Relaxed structures: Pm-3n Mo3Ga(111) on P-3m1 TiS2(0001)

1 cell of Mo3Ga(111) on 4 of TiS2(0001), with [01-1] along [11-20]; the film is strained by −2.2% and −2.2% in the plane and +2.1% along its normal. The learned potential PET-MAD placed the film on the substrate, for up to three pairs of terminations. DFT then relaxed up to 6 Å on each side of the interface, with the rest of the substrate held and the rest of the film rigid, and the same atoms of each slab alone.

The interface (9 Ga, 27 Mo, 32 S and 16 Ti atoms), relaxed in r2SCAN+rVV10:
84
Lattice="6.8243 0 0 -3.4122 5.9101 0 0 0 48" pbc="T T F"
S 1.704 0.979 7.027
S 5.116 0.979 7.027
S -0.002 3.934 7.027
S 3.41 3.934 7.027
Ti 1.701 2.942 8.439
Ti 5.113 2.942 8.439
Ti -0.005 5.897 8.439
Ti 3.407 5.897 8.439
S -0.002 1.965 9.843
S 3.411 1.965 9.843
S -1.708 4.92 9.843
S 1.704 4.92 9.843
S 1.706 0.985 12.753
S 5.118 0.985 12.753
S 0 3.94 12.753
S 3.412 3.94 12.753
Ti 0 0 14.16
Ti 3.412 0 14.16
Ti -1.706 2.955 14.16
Ti 1.706 2.955 14.16
S 0 1.97 15.566
S 3.412 1.97 15.566
S -1.706 4.925 15.566
S 1.706 4.925 15.566
S 1.706 0.985 18.477
S 5.118 0.985 18.477
S 0 3.94 18.477
S 3.412 3.94 18.477
Ti 0 0 19.884
Ti 3.412 0 19.884
Ti -1.706 2.955 19.884
Ti 1.706 2.955 19.884
S 0 1.97 21.29
S 3.412 1.97 21.29
S -1.706 4.925 21.29
S 1.706 4.925 21.29
S 5.113 0.994 24.141
S 1.711 0.978 24.205
S -0.023 3.951 24.202
S 3.419 3.967 24.203
Ti 1.705 2.965 25.478
Ti 3.497 0.018 25.578
Ti 6.769 0.079 25.578
Ti 5.084 2.883 25.575
S 0.01 2.023 27.076
S 3.366 1.973 27.074
S -1.71 4.933 27.055
S 1.732 4.903 27.073
Mo 0.681 0.374 28.788
Mo 4.456 3.375 28.79
Mo -0.03 5.14 28.789
Ga 5.112 0.992 29.681
Mo 2.48 1.468 30.133
Mo 0.022 3.033 30.133
Mo 2.604 4.385 30.137
Ga -1.711 4.931 30.958
Mo 0.002 1.017 31.676
Mo 4.235 2.464 31.677
Mo 0.863 5.407 31.678
Ga 1.701 2.964 32.345
Mo 2.559 0.506 33.085
Mo -0.859 3.448 33.085
Mo 3.398 4.939 33.087
Ga 5.113 0.993 33.837
Mo 0.85 1.494 34.541
Mo 3.402 2.964 34.543
Mo 0.849 4.437 34.544
Ga -1.713 4.936 35.27
Mo 3.393 0.989 35.988
Mo -0.857 2.487 35.989
Mo 2.565 5.418 35.99
Ga 1.7 2.966 36.725
Mo 0.863 0.493 37.435
Mo 4.26 3.478 37.432
Mo -0.023 4.927 37.436
Ga 5.111 0.997 38.063
Mo 2.625 1.533 38.919
Mo -0.008 2.883 38.919
Mo 2.481 4.486 38.918
Ga -1.712 4.936 39.569
Mo -0.075 0.877 40.228
Mo 4.401 2.467 40.233
Mo 0.786 5.552 40.228
Ga 1.698 2.965 41.015

The strained slab of Pm-3n Mo3Ga(111) alone (9 Ga and 27 Mo atoms), relaxed in r2SCAN+rVV10:
36
Lattice="6.8243 0 0 -3.4122 5.9101 0 0 0 25.6" pbc="T T F"
Mo 4.601 3.667 6.598
Mo 0.675 0.311 6.721
Mo -0.139 5.075 6.682
Ga 5.057 1.077 7.228
Mo 2.452 1.454 7.988
Mo 0.056 3.043 8.018
Mo 2.601 4.371 8.02
Ga -1.711 4.937 8.865
Mo -0.061 1.014 9.468
Mo 4.236 2.437 9.47
Mo 0.895 5.435 9.471
Ga 1.697 2.958 10.197
Mo 2.551 0.508 10.928
Mo -0.868 3.446 10.929
Mo 3.391 4.942 10.933
Ga 5.104 0.997 11.667
Mo 0.845 1.496 12.374
Mo 3.397 2.967 12.376
Mo 0.844 4.44 12.377
Ga -1.718 4.939 13.104
Mo 3.388 0.991 13.821
Mo -0.862 2.49 13.822
Mo 2.56 5.42 13.823
Ga 1.695 2.968 14.559
Mo 0.858 0.496 15.268
Mo 4.255 3.481 15.265
Mo -0.028 4.929 15.269
Ga 5.106 0.999 15.896
Mo 2.62 1.536 16.752
Mo -0.013 2.885 16.752
Mo 2.476 4.489 16.751
Ga -1.717 4.938 17.402
Mo -0.08 0.879 18.061
Mo 4.396 2.47 18.066
Mo 0.781 5.555 18.061
Ga 1.693 2.968 18.849

The interface (9 Ga, 27 Mo, 32 S and 16 Ti atoms), relaxed in r2SCAN+rVV10:
84
Lattice="6.8243 0 0 -3.4122 5.9101 0 0 0 48" pbc="T T F"
S 1.704 0.979 7.277
S 5.116 0.979 7.277
S -0.002 3.934 7.277
S 3.41 3.934 7.277
Ti 1.701 2.942 8.688
Ti 5.113 2.942 8.688
Ti -0.005 5.897 8.688
Ti 3.407 5.897 8.688
S -0.002 1.965 10.092
S 3.411 1.965 10.092
S -1.708 4.92 10.092
S 1.704 4.92 10.092
S 1.706 0.985 13.003
S 5.118 0.985 13.003
S 0 3.94 13.003
S 3.412 3.94 13.003
Ti 0 0 14.409
Ti 3.412 0 14.409
Ti -1.706 2.955 14.409
Ti 1.706 2.955 14.409
S 0 1.97 15.816
S 3.412 1.97 15.816
S -1.706 4.925 15.816
S 1.706 4.925 15.816
S 1.706 0.985 18.727
S 5.118 0.985 18.727
S 0 3.94 18.727
S 3.412 3.94 18.727
Ti 0 0 20.133
Ti 3.412 0 20.133
Ti -1.706 2.955 20.133
Ti 1.706 2.955 20.133
S 0 1.97 21.54
S 3.412 1.97 21.54
S -1.706 4.925 21.54
S 1.706 4.925 21.54
S 1.704 0.994 24.405
S 5.111 0.982 24.434
S 0.011 3.948 24.435
S 3.402 3.958 24.435
Ti 0.034 0.019 25.803
Ti 3.389 0.029 25.804
Ti 1.699 2.928 25.804
Ti -1.705 2.962 25.753
S 3.412 1.895 27.303
S 0.068 2.017 27.303
S -1.777 4.974 27.301
S 1.702 4.93 27.459
Ga -1.71 2.966 28.833
Mo 4.107 0.378 29.267
Mo 1.034 3.384 29.266
Mo 3.38 5.137 29.263
Ga 1.703 0.994 30.188
Mo 5.88 1.426 30.791
Mo 3.398 3.074 30.795
Mo -0.759 4.397 30.794
Ga 1.703 4.937 31.533
Mo 3.404 1.009 32.251
Mo 0.844 2.463 32.251
Mo -2.548 5.426 32.253
Ga -1.708 2.966 32.949
Mo 5.971 0.502 33.677
Mo 2.555 3.459 33.677
Mo -0.002 4.94 33.679
Ga 1.704 0.997 34.413
Mo 4.265 1.497 35.138
Mo -0.007 2.968 35.14
Mo -2.56 4.44 35.141
Ga 1.703 4.939 35.867
Mo -0.021 0.996 36.575
Mo 2.563 2.492 36.576
Mo -0.845 5.416 36.577
Ga -1.709 2.969 37.328
Mo 4.282 0.502 38.043
Mo 0.843 3.482 38.04
Mo 3.395 4.924 38.044
Ga 1.703 0.999 38.612
Mo -0.807 1.535 39.526
Mo 3.415 2.902 39.525
Mo -0.917 4.471 39.527
Ga 1.704 4.935 40.186
Mo 3.305 0.818 40.761
Mo 1.059 2.464 40.765
Mo -2.657 5.621 40.764

The strained slab of Pm-3n Mo3Ga(111) alone (9 Ga and 27 Mo atoms), relaxed in r2SCAN+rVV10:
36
Lattice="6.8243 0 0 -3.4122 5.9101 0 0 0 25.6" pbc="T T F"
Ga -1.715 2.978 6.768
Mo 4.187 0.435 7.528
Mo 0.955 3.448 7.525
Mo 3.367 5.042 7.523
Ga 1.699 1.003 8.139
Mo 5.901 1.457 8.825
Mo 3.408 3.054 8.83
Mo -0.788 4.412 8.826
Ga 1.7 4.944 9.659
Mo 3.38 1.01 10.316
Mo 0.855 2.454 10.317
Mo -2.547 5.453 10.318
Ga -1.71 2.972 11.016
Mo 5.969 0.513 11.764
Mo 2.554 3.458 11.764
Mo -0.011 4.946 11.766
Ga 1.7 1.002 12.498
Mo 4.261 1.502 13.223
Mo -0.011 2.973 13.225
Mo -2.564 4.446 13.225
Ga 1.699 4.945 13.952
Mo -0.025 1.001 14.659
Mo 2.559 2.497 14.661
Mo -0.849 5.421 14.661
Ga -1.714 2.974 15.413
Mo 4.278 0.507 16.128
Mo 0.839 3.487 16.125
Mo 3.391 4.929 16.128
Ga 1.698 1.005 16.697
Mo -0.811 1.541 17.611
Mo 3.411 2.908 17.609
Mo -0.921 4.476 17.612
Ga 1.7 4.941 18.27
Mo 3.301 0.824 18.846
Mo 1.055 2.47 18.85
Mo -2.661 5.626 18.848
